Relaxed structures from a DFT study of these cases:
- HfI4 adsorbed on a full inhibitor layer of butylphosphonic acid (bound by BuPO3H2 → PC4H10O3* + ½ H2; 5.7 per nm²) on bare Ru(0001)
- the reaction [C4H10O3P]H* + HfI4 → [C4H10O3P]HfI3* + HI at a full inhibitor layer of butylphosphonic acid (bound by BuPO3H2 → PC4H10O3* + ½ H2; 5.7 per nm²) on bare Ru(0001)
- the reaction HfI4 → HfI3* + I* at a full inhibitor layer of butylphosphonic acid (bound by BuPO3H2 → PC4H10O3* + ½ H2; 5.7 per nm²) on bare Ru(0001)
- HfI4 adsorbed on a full inhibitor layer of butylphosphonic acid (bound by BuPO3H2 → PC4H10O3* + ½ H2; 5.7 per nm²), less one molecule per cell, on bare Ru(0001)
- the reaction [C4H10O3P]* + HfI4 → I* + [C4H10O3P]HfI3* at a full inhibitor layer of butylphosphonic acid (bound by BuPO3H2 → PC4H10O3* + ½ H2; 5.7 per nm²), less one molecule per cell, on bare Ru(0001)
- the reaction HfI4 → HfI3* + I* at a full inhibitor layer of butylphosphonic acid (bound by BuPO3H2 → PC4H10O3* + ½ H2; 5.7 per nm²), less one molecule per cell, on bare Ru(0001)

They can include metastable forms and reference structures, such as a clean host or a free molecule. Learned potentials proposed many of the starting structures, and made any amorphous part.

A slab (C32H80O24P8Ru100), relaxed in r2SCAN+rVV10 with the first 50 atoms held:
244
Lattice="13.485 0 0 -6.7425 11.6784 0 0 0 30" pbc="T T F"
Ru 0 1.557 6
Ru 2.697 1.557 6
Ru 5.394 1.557 6
Ru 8.091 1.557 6
Ru 10.788 1.557 6
Ru -1.349 3.893 6
Ru 1.348 3.893 6
Ru 4.045 3.893 6
Ru 6.742 3.893 6
Ru 9.439 3.893 6
Ru -2.697 6.229 6
Ru 0 6.229 6
Ru 2.697 6.229 6
Ru 5.394 6.229 6
Ru 8.091 6.229 6
Ru -4.046 8.564 6
Ru -1.349 8.564 6
Ru 1.348 8.564 6
Ru 4.045 8.564 6
Ru 6.742 8.564 6
Ru -5.394 10.9 6
Ru -2.697 10.9 6
Ru 0 10.9 6
Ru 2.697 10.9 6
Ru 5.394 10.9 6
Ru 1.348 0.779 8.126
Ru 4.045 0.779 8.126
Ru 6.742 0.779 8.126
Ru 9.439 0.779 8.126
Ru 12.136 0.779 8.126
Ru 0 3.114 8.126
Ru 2.697 3.114 8.126
Ru 5.394 3.114 8.126
Ru 8.091 3.114 8.126
Ru 10.788 3.114 8.126
Ru -1.349 5.45 8.126
Ru 1.348 5.45 8.126
Ru 4.045 5.45 8.126
Ru 6.742 5.45 8.126
Ru 9.439 5.45 8.126
Ru -2.697 7.786 8.126
Ru 0 7.786 8.126
Ru 2.697 7.786 8.126
Ru 5.394 7.786 8.126
Ru 8.091 7.786 8.126
Ru -4.046 10.121 8.126
Ru -1.349 10.121 8.126
Ru 1.348 10.121 8.126
Ru 4.045 10.121 8.126
Ru 6.742 10.121 8.126
Ru 0.007 1.559 10.245
Ru 5.4 1.55 10.244
Ru 10.776 1.556 10.238
Ru -1.359 3.897 10.249
Ru -0.001 6.23 10.24
Ru 2.696 1.562 10.263
Ru 8.101 1.562 10.265
Ru 1.346 3.898 10.258
Ru 4.035 3.889 10.255
Ru 6.752 3.897 10.262
Ru 9.433 3.897 10.262
Ru -2.703 6.229 10.262
Ru 2.689 6.229 10.253
Ru 5.395 6.229 10.255
Ru 8.087 6.228 10.256
Ru -4.05 8.557 10.266
Ru -1.349 8.565 10.26
Ru 1.35 8.564 10.27
Ru 4.049 8.575 10.254
Ru 6.75 8.556 10.265
Ru -5.396 10.898 10.264
Ru -2.692 10.895 10.258
Ru 0.02 10.892 10.271
Ru 2.699 10.895 10.281
Ru 5.395 10.889 10.256
Ru 12.134 0.803 12.243
Ru 1.356 0.782 12.302
Ru 4.058 0.784 12.28
Ru 6.747 0.777 12.275
Ru 9.454 0.787 12.319
Ru -0.039 3.118 12.274
Ru 2.668 3.124 12.316
Ru 5.383 3.099 12.257
Ru 8.1 3.127 12.324
Ru 10.777 3.149 12.268
Ru -1.39 5.434 12.272
Ru 4.027 5.448 12.273
Ru 6.735 5.439 12.317
Ru 9.463 5.429 12.281
Ru 1.314 5.463 12.297
Ru 8.099 7.75 12.327
Ru -2.7 7.774 12.305
Ru -0.02 7.762 12.288
Ru 2.737 7.792 12.279
Ru 5.402 7.788 12.261
Ru -4.043 10.13 12.288
Ru -1.316 10.138 12.293
Ru 1.381 10.081 12.343
Ru 4.069 10.136 12.332
Ru 6.757 10.098 12.305
O 4.009 0.836 14.406
O 12.263 0.822 14.382
O -0.071 3.094 14.398
O 5.189 3.111 14.45
O 1.107 5.352 14.413
O 8.378 7.545 14.433
O -0.261 7.666 14.376
O 3.296 7.793 14.442
O -1.099 10.144 14.448
O -3.97 10.266 14.407
O 1.461 0.728 14.452
O 6.828 0.775 14.479
O 9.395 0.829 14.468
O 8.018 2.979 14.466
O 2.482 3.215 14.483
O 6.49 5.199 14.482
O 3.992 5.425 14.453
O 6.705 10.144 14.476
O 4.226 10.371 14.52
H -0.526 1.518 14.605
H 4.476 2.425 14.645
H 3.582 6.831 14.638
O -2.638 8.158 14.604
H -3.293 8.939 14.636
H -0.109 11.505 14.719
O 1.587 9.595 14.821
P 2.763 0.062 14.877
P 1.172 3.881 14.884
P 5.526 10.998 14.941
P 8.171 1.559 14.954
P 5.175 4.621 14.964
P -1.177 8.712 14.959
H 6.355 8.741 15.234
H 1.254 6.633 15.449
P 2.346 8.514 15.505
H 7.463 5.373 15.63
P 7.843 7.402 15.81
O 6.361 7.955 15.865
O 1.589 7.284 16.142
O 7.853 5.942 16.373
H -0.41 5.619 16.538
H -1.181 4.06 16.597
H 12.058 1.707 16.748
C 0.966 3.967 16.677
C 5.061 4.464 16.747
H -4.465 9.228 16.72
C 5.756 11.291 16.704
C -3.831 11.625 16.679
C 8.047 1.552 16.753
C -1.105 8.744 16.767
H 4.322 8.684 16.751
H 3.359 10.153 16.846
H -3.142 10.79 16.841
H 6.828 11.49 16.785
H 4.337 3.656 16.9
C 3.312 9.066 16.923
H 10.656 0.698 16.962
H 6.976 1.576 16.987
H 8.361 3.665 17.006
C -0.364 4.644 17.032
H 3.657 6.053 17.03
H 8.425 0.592 17.121
H 4.424 1.414 17.082
H 0.99 2.947 17.073
H 6.028 4.103 17.112
H 1.818 4.511 17.099
H -0.607 7.826 17.087
C -4.713 8.233 17.083
H -2.138 8.681 17.113
H 0.586 10.058 17.082
H -0.951 10.876 17.075
H -4.795 11.306 17.086
C 11.706 0.799 17.249
H 9.813 2.73 17.198
H -3.786 7.661 17.178
H 2.791 2.016 17.305
H 5.564 10.37 17.257
C 8.743 2.733 17.428
H 5.312 6.517 17.385
C -0.451 9.961 17.415
C 3.431 1.143 17.461
C 4.586 5.709 17.495
H 2.605 7.568 18.309
C 2.829 8.634 18.305
H 7.146 8.915 18.323
C 8.037 8.285 18.421
C -0.601 4.825 18.529
H 1.892 9.137 18.548
H 0.421 1.613 18.745
H -1.581 5.294 18.659
H 0.593 6.624 18.708
H 7.677 7.283 18.678
C 11.824 0.988 18.761
C 3.52 0.8 18.946
C 8.531 2.737 18.937
C -0.517 9.876 18.937
H 11.388 1.957 19.02
H -0.662 3.844 19.017
H 3.701 4.531 19.045
C 4.333 5.419 18.971
H 7.455 2.684 19.144
H 8.731 4.882 19.14
H -2.551 11.623 19.057
H 1.426 5.172 19.246
C 0.456 5.672 19.227
H 4.759 8.347 19.213
H -1.566 9.806 19.246
H -6.554 11.593 19.158
H 11.217 0.239 19.28
H 6.456 0.325 19.298
H 2.539 0.457 19.291
C -0.231 0.917 19.281
H -0.055 8.939 19.269
H -4.186 9.797 19.279
H 4.162 9.988 19.317
H 8.96 1.828 19.377
H 6.26 4.476 19.35
H 3.754 6.236 19.405
C 3.853 8.941 19.392
H 1.218 11.1 19.38
H 4.916 2.382 19.457
H 10.21 3.991 19.486
C 9.124 3.971 19.601
C -4.573 8.809 19.551
C 0.153 11.057 19.623
H -3.699 8.157 19.661
C 3.99 1.939 19.833
C 5.6 5.225 19.791
H 3.239 2.73 19.884
H 6.164 6.158 19.853
H -0.179 1.166 20.343
H 0.176 5.886 20.262
H 8.899 4.006 20.669
H 0.061 11.002 20.71
H 5.372 4.904 20.81
C 3.313 8.674 20.791
H 7.287 9.551 20.781
H 4.177 1.597 20.853
H 2.98 7.639 20.898
C 8.156 8.893 20.87
H 2.452 9.315 21
H 7.793 7.908 21.173
H 4.066 8.864 21.557
H -4.699 9.279 21.674

A slab (C32H80O24P8Ru100), relaxed in r2SCAN+rVV10 with the first 50 atoms held:
244
Lattice="13.485 0 0 -6.7425 11.6784 0 0 0 30" pbc="T T F"
Ru 0 1.557 6
Ru 2.697 1.557 6
Ru 5.394 1.557 6
Ru 8.091 1.557 6
Ru 10.788 1.557 6
Ru -1.349 3.893 6
Ru 1.348 3.893 6
Ru 4.045 3.893 6
Ru 6.742 3.893 6
Ru 9.439 3.893 6
Ru -2.697 6.229 6
Ru 0 6.229 6
Ru 2.697 6.229 6
Ru 5.394 6.229 6
Ru 8.091 6.229 6
Ru -4.046 8.564 6
Ru -1.349 8.564 6
Ru 1.348 8.564 6
Ru 4.045 8.564 6
Ru 6.742 8.564 6
Ru -5.394 10.9 6
Ru -2.697 10.9 6
Ru 0 10.9 6
Ru 2.697 10.9 6
Ru 5.394 10.9 6
Ru 1.348 0.779 8.126
Ru 4.045 0.779 8.126
Ru 6.742 0.779 8.126
Ru 9.439 0.779 8.126
Ru 12.136 0.779 8.126
Ru 0 3.114 8.126
Ru 2.697 3.114 8.126
Ru 5.394 3.114 8.126
Ru 8.091 3.114 8.126
Ru 10.788 3.114 8.126
Ru -1.349 5.45 8.126
Ru 1.348 5.45 8.126
Ru 4.045 5.45 8.126
Ru 6.742 5.45 8.126
Ru 9.439 5.45 8.126
Ru -2.697 7.786 8.126
Ru 0 7.786 8.126
Ru 2.697 7.786 8.126
Ru 5.394 7.786 8.126
Ru 8.091 7.786 8.126
Ru -4.046 10.121 8.126
Ru -1.349 10.121 8.126
Ru 1.348 10.121 8.126
Ru 4.045 10.121 8.126
Ru 6.742 10.121 8.126
Ru 5.404 1.555 10.228
Ru 10.784 1.561 10.232
Ru -1.362 3.899 10.247
Ru 4.037 3.905 10.245
Ru 0.003 6.232 10.248
Ru -5.396 10.9 10.248
Ru -2.693 10.895 10.247
Ru -0.002 1.555 10.251
Ru 2.697 1.565 10.257
Ru 8.099 1.564 10.264
Ru 1.348 3.901 10.257
Ru 6.758 3.904 10.265
Ru 9.431 3.894 10.267
Ru -2.704 6.226 10.268
Ru 2.695 6.235 10.276
Ru 5.401 6.225 10.282
Ru 8.081 6.223 10.277
Ru -4.046 8.55 10.257
Ru -1.349 8.559 10.264
Ru 1.362 8.557 10.261
Ru 4.044 8.559 10.276
Ru 6.744 8.552 10.252
Ru 0.004 10.897 10.253
Ru 2.696 10.895 10.258
Ru 5.388 10.897 10.252
Ru 5.366 3.109 12.241
Ru 1.361 0.779 12.305
Ru 4.071 0.787 12.273
Ru 6.788 0.75 12.269
Ru 9.427 0.777 12.28
Ru 12.126 0.793 12.291
Ru -0.042 3.113 12.261
Ru 2.687 3.14 12.303
Ru 8.107 3.08 12.343
Ru 10.766 3.136 12.279
Ru -1.387 5.434 12.279
Ru 9.456 5.437 12.301
Ru 1.319 5.454 12.312
Ru 4.047 5.461 12.284
Ru -2.715 7.766 12.335
Ru 0.022 7.78 12.3
Ru 5.423 7.757 12.296
Ru 8.083 7.759 12.301
Ru -4.039 10.123 12.273
Ru -1.323 10.136 12.287
Ru 4.035 10.136 12.311
Ru 6.748 10.099 12.269
Ru 1.36 10.152 12.278
Ru 6.743 5.443 12.401
Ru 2.732 7.78 12.362
O -1.183 10.091 14.343
O 6.629 10.062 14.282
O -3.931 10.284 14.269
O 12.228 0.709 14.374
O 1.507 0.751 14.429
O 4.046 0.822 14.38
O 7.811 2.734 14.449
O -0.028 3.047 14.424
O 5.26 2.998 14.352
O 2.567 3.281 14.423
O 1.015 5.289 14.399
O -0.05 7.848 14.387
O -2.563 7.898 14.445
O 4.13 10.286 14.437
H 4.772 2.122 14.601
O 6.685 5.011 14.635
H -0.128 2.086 14.67
H 3.644 8.926 14.71
O 3.211 7.987 14.761
P 2.788 0.021 14.86
P 1.275 3.892 14.929
P -1.284 8.656 14.876
P 5.495 10.919 14.871
P 6.637 3.529 14.999
H -4.031 8.204 15.272
H 8.047 5.541 15.507
H 0.881 7.389 15.502
O 8.603 8.309 15.774
H 3.559 5.41 16.237
O 8.715 5.825 16.185
P 2.896 7.698 16.312
H 10.262 1.093 16.437
O 1.401 7.263 16.359
C 5.769 10.894 16.63
C -3.796 11.391 16.621
H 6.287 2.025 16.695
C 6.303 3.125 16.712
C 1.147 3.751 16.694
C -1.258 8.721 16.663
H 6.841 10.712 16.74
H -2.74 11.118 16.724
H -0.977 4.156 16.821
P 8.253 7.195 16.821
H 0.684 9.709 16.77
H -4.372 10.474 16.788
H 1.097 2.675 16.877
H 5.268 3.446 16.875
C 3.771 6.261 16.895
H 4.845 6.461 16.852
H 12.602 1.337 17.024
H -1.041 7.705 17.01
H -2.279 8.951 16.98
H 5.272 9.999 17.006
H 2.082 4.094 17.14
O 6.802 7.254 17.147
O 3.214 8.899 17.126
H 0.057 5.529 17.2
H -0.675 10.734 17.181
C -0.052 4.45 17.33
C -0.278 9.717 17.289
C 12.083 0.45 17.41
C 10.581 0.697 17.409
H 3.067 1.713 17.442
H 3.323 11.42 17.535
H 1.496 0.926 17.633
H 8.235 3.472 17.633
C 2.577 0.756 17.66
C 7.175 3.608 17.863
H 7.025 4.681 18.006
H -3.155 7.311 17.966
C 3.309 6.03 18.346
C -4.199 7.438 18.26
H 12.426 0.297 18.438
H 10.609 2.642 18.382
H 2.232 5.833 18.373
C 10.181 1.645 18.527
H 6.185 7.53 18.527
H -4.348 8.491 18.531
H 3.929 9.362 18.547
H 9.101 1.749 18.591
H 3.819 3.95 18.598
C -0.146 4.109 18.814
H 0.444 8.416 18.819
C -0.054 9.391 18.762
H -0.415 3.054 18.93
H 5.136 5.079 18.896
H 3.467 6.954 18.906
H 7.077 1.789 18.993
H 1.736 10.59 18.98
H 4.043 0.173 19.123
C 2.953 0.291 19.064
C 6.8 2.839 19.129
H -2.14 4.911 19.079
C 4.066 4.919 19.052
H 5.711 2.843 19.243
H 9.226 5.514 19.236
H -4.236 10.985 19.239
H 0.842 4.223 19.274
H -1.026 9.276 19.259
O 5.721 7.659 19.419
O 4.318 9.768 19.367
H 10.533 1.264 19.491
C -1.149 4.996 19.531
H -0.845 6.045 19.467
C 8.971 6.554 19.464
O 6.892 9.943 19.546
C 0.779 10.439 19.482
H 0.253 11.397 19.512
H 7.9 6.577 19.678
P 5.684 9.163 19.898
H 2.833 2.267 19.958
H 1.371 1.287 20.142
C 2.463 1.254 20.135
H 8.534 3.396 20.307
C 7.444 3.389 20.39
C 3.78 4.884 20.546
H -2.688 7.129 20.45
H 0.99 10.146 20.512
H 7.119 4.415 20.578
H -1.241 4.738 20.587
H 2.713 4.758 20.748
C -3.749 7.025 20.698
H 4.31 4.067 21.039
H 4.102 5.822 21.005
H -4.103 8.029 20.956
H 2.791 0.948 21.129
H 7.182 2.789 21.263
H 9.961 5.092 21.65
C 5.373 9.036 21.662
H 4.404 8.543 21.794
C 9.576 6.087 21.884
H 6.536 7.272 22.049
H 5.261 10.06 22.032
H 8.525 5.976 22.158
H 7.433 8.768 22.237
C 6.463 8.296 22.43
H -3.375 6.456 22.762
C 6.201 8.265 23.932
H 5.22 7.814 24.116
H 6.135 9.294 24.303
H 7.318 6.461 24.382
H 8.256 7.944 24.543
C 7.269 7.504 24.704
H 7.07 7.513 25.777

A slab (C32H80HfI4O24P8Ru100), relaxed in r2SCAN+rVV10 with the first 50 atoms held:
249
Lattice="13.485 0 0 -6.7425 11.6784 0 0 0 32.5" pbc="T T F"
Ru 0 1.557 6
Ru 2.697 1.557 6
Ru 5.394 1.557 6
Ru 8.091 1.557 6
Ru 10.788 1.557 6
Ru -1.349 3.893 6
Ru 1.348 3.893 6
Ru 4.045 3.893 6
Ru 6.742 3.893 6
Ru 9.439 3.893 6
Ru -2.697 6.229 6
Ru 0 6.229 6
Ru 2.697 6.229 6
Ru 5.394 6.229 6
Ru 8.091 6.229 6
Ru -4.046 8.564 6
Ru -1.349 8.564 6
Ru 1.348 8.564 6
Ru 4.045 8.564 6
Ru 6.742 8.564 6
Ru -5.394 10.9 6
Ru -2.697 10.9 6
Ru 0 10.9 6
Ru 2.697 10.9 6
Ru 5.394 10.9 6
Ru 1.348 0.779 8.126
Ru 4.045 0.779 8.126
Ru 6.742 0.779 8.126
Ru 9.439 0.779 8.126
Ru 12.136 0.779 8.126
Ru 0 3.114 8.126
Ru 2.697 3.114 8.126
Ru 5.394 3.114 8.126
Ru 8.091 3.114 8.126
Ru 10.788 3.114 8.126
Ru -1.349 5.45 8.126
Ru 1.348 5.45 8.126
Ru 4.045 5.45 8.126
Ru 6.742 5.45 8.126
Ru 9.439 5.45 8.126
Ru -2.697 7.786 8.126
Ru 0 7.786 8.126
Ru 2.697 7.786 8.126
Ru 5.394 7.786 8.126
Ru 8.091 7.786 8.126
Ru -4.046 10.121 8.126
Ru -1.349 10.121 8.126
Ru 1.348 10.121 8.126
Ru 4.045 10.121 8.126
Ru 6.742 10.121 8.126
Ru -1.336 3.883 10.229
Ru -2.7 6.228 10.242
Ru 0.013 6.227 10.246
Ru 5.391 6.223 10.249
Ru 8.087 6.229 10.239
Ru -4.036 8.568 10.235
Ru 6.742 8.587 10.248
Ru -0.005 10.894 10.239
Ru 2.709 10.891 10.217
Ru -0.01 1.559 10.282
Ru 2.703 1.563 10.269
Ru 5.393 1.564 10.26
Ru 8.096 1.576 10.262
Ru 10.786 1.566 10.279
Ru 1.353 3.885 10.268
Ru 4.052 3.888 10.268
Ru 6.749 3.889 10.262
Ru 9.422 3.88 10.269
Ru 2.701 6.226 10.263
Ru 1.355 8.536 10.252
Ru -1.341 8.564 10.258
Ru 4.034 8.565 10.252
Ru -5.397 10.902 10.262
Ru -2.689 10.904 10.259
Ru 5.39 10.908 10.271
Ru 1.358 10.098 12.234
Ru 9.392 0.742 12.314
Ru 1.364 0.779 12.304
Ru 4.063 0.78 12.304
Ru 6.747 0.751 12.273
Ru 12.102 0.799 12.344
Ru 0 3.099 12.321
Ru 2.727 3.124 12.324
Ru 5.423 3.128 12.315
Ru 10.789 3.164 12.348
Ru -1.352 5.451 12.251
Ru 1.349 5.453 12.297
Ru 4.061 5.453 12.278
Ru 6.744 5.474 12.286
Ru 9.434 5.465 12.283
Ru -2.708 7.777 12.286
Ru -0.007 7.765 12.294
Ru 2.709 7.757 12.333
Ru 5.41 7.777 12.26
Ru 8.085 7.794 12.257
Ru -4.05 10.11 12.271
Ru -1.332 10.116 12.31
Ru 4.049 10.115 12.285
Ru 6.73 10.159 12.324
Ru 8.081 3.102 12.378
O -0.212 7.691 14.349
O 4.045 0.69 14.386
O 0.164 3.084 14.375
O 1.301 5.34 14.36
O -1.26 10.012 14.442
O 4.161 10.028 14.387
O -4.017 10.109 14.361
O 1.561 0.607 14.547
O 5.537 3.214 14.516
O 2.728 3.274 14.457
I 6.798 7.078 14.462
O -2.696 7.956 14.508
O 6.606 10.521 14.499
I 1.315 11.432 14.538
Hf 9.993 2.011 14.639
O 7.995 2.889 14.629
I -2.733 4.86 14.585
O 3.058 7.808 14.635
H 3.573 8.679 14.574
O 11.655 0.711 14.698
H -3.385 8.674 14.661
H -5.952 11.593 14.652
H 4.621 3.13 14.867
P 1.371 3.88 14.902
P -3.82 11.518 14.949
P -1.258 8.59 14.985
P 5.226 10.889 15.081
H 1.198 6.424 15.502
P 6.792 3.266 15.584
O 6.923 4.587 16.219
P 2.734 7.728 16.239
H 4.041 5.766 16.296
O 1.392 6.947 16.334
H 5.609 1.345 16.361
H -0.468 5.364 16.509
C 1.207 3.998 16.678
C -3.703 11.387 16.713
H 7.305 1.303 16.805
C 6.428 1.952 16.761
H -0.912 3.701 16.846
H 4.968 7.158 16.841
C -1.253 8.477 16.751
O 2.676 9.084 16.801
C 5.158 10.616 16.83
C 3.998 6.663 16.928
H -0.951 7.441 16.937
H 0.541 9.721 16.928
H -2.669 11.103 16.94
H 3.263 1.839 16.992
H 1.986 4.669 17.044
H 5.383 9.55 16.965
H 1.619 1.232 17.13
H 1.4 3.022 17.111
C -0.187 4.483 17.092
H -2.293 8.541 17.091
H -4.33 10.552 17.051
H 4.095 10.71 17.073
H 7.285 6.102 17.291
C 2.657 1.017 17.397
I 9.969 2.145 17.429
H 12.737 0.828 17.517
C -0.328 9.432 17.521
O 7.099 7.007 17.6
H -0.883 10.34 17.771
H 7.038 11.095 17.789
C 6.003 11.447 17.798
O -4.017 7.956 17.967
C 6.148 2.468 18.179
H 5.126 2.857 18.248
H 6.814 3.308 18.399
C 3.757 6.3 18.402
H 2.74 5.915 18.535
H -1.971 6.237 18.468
H 0.819 7.94 18.539
H -2.451 4.552 18.611
C -0.305 4.819 18.574
H 4.435 5.476 18.655
P 8.162 7.625 18.65
H 0.43 5.588 18.834
C 0.175 8.781 18.808
C 2.792 0.932 18.902
C -1.709 5.284 18.935
H 5.763 0.493 18.959
H 7.415 1.037 19.13
H 3.4 8.321 19.058
H -3.261 8.989 19.116
H 1.738 10.241 19.146
H 3.804 0.638 19.173
C 6.373 1.367 19.208
H -0.049 3.935 19.166
C 5.423 11.268 19.204
H 4.353 11.498 19.165
H 2.168 0.112 19.26
H 3.036 3.058 19.313
H 8.78 5.403 19.309
H 5.04 7.757 19.324
O 7.457 8.787 19.3
H 1.375 2.479 19.446
C 3.989 7.455 19.372
H -0.681 8.372 19.351
H 5.519 10.214 19.473
C 2.417 2.211 19.627
O -2.771 9.674 19.65
C 0.932 9.751 19.7
C 8.443 6.298 19.846
H -0.706 1.515 19.992
H -1.823 5.404 20.012
H 0.264 10.522 20.09
H 6.47 5.478 20.181
C 12.833 0.455 20.259
H 0.397 0.189 20.397
H 9.292 6.631 20.451
C 6.071 1.819 20.626
H -5.19 9.114 20.601
H 1.38 9.235 20.552
H 2.545 2.07 20.701
H 5.022 2.097 20.739
C 7.253 5.994 20.752
C 3.613 7.067 20.795
H 6.69 2.678 20.893
H 2.548 6.823 20.869
H -1.639 7.435 20.918
H 4.176 6.193 21.131
H 6.812 6.936 21.095
H 12.34 0.334 21.224
P -3.212 9.951 21.163
H 6.259 1.022 21.345
H 0.019 5.499 21.429
O -4.546 9.145 21.386
H 3.818 7.88 21.494
O -3.236 11.393 21.461
H 8.112 4.224 21.633
C 7.643 5.158 21.965
C -1.784 7.627 21.986
H -1.071 9.666 22.048
C -2.006 9.118 22.207
H 5.679 4.311 22.342
H -2.681 7.07 22.28
C -0.26 5.643 22.476
H 8.412 5.699 22.526
H 0.296 7.721 22.51
H -1.123 5.003 22.68
C -0.576 7.105 22.76
C 6.46 4.858 22.875
H 0.569 5.286 23.089
H -2.304 9.323 23.24
H 6.018 5.784 23.251
H 6.756 4.255 23.736
H -0.749 7.248 23.832
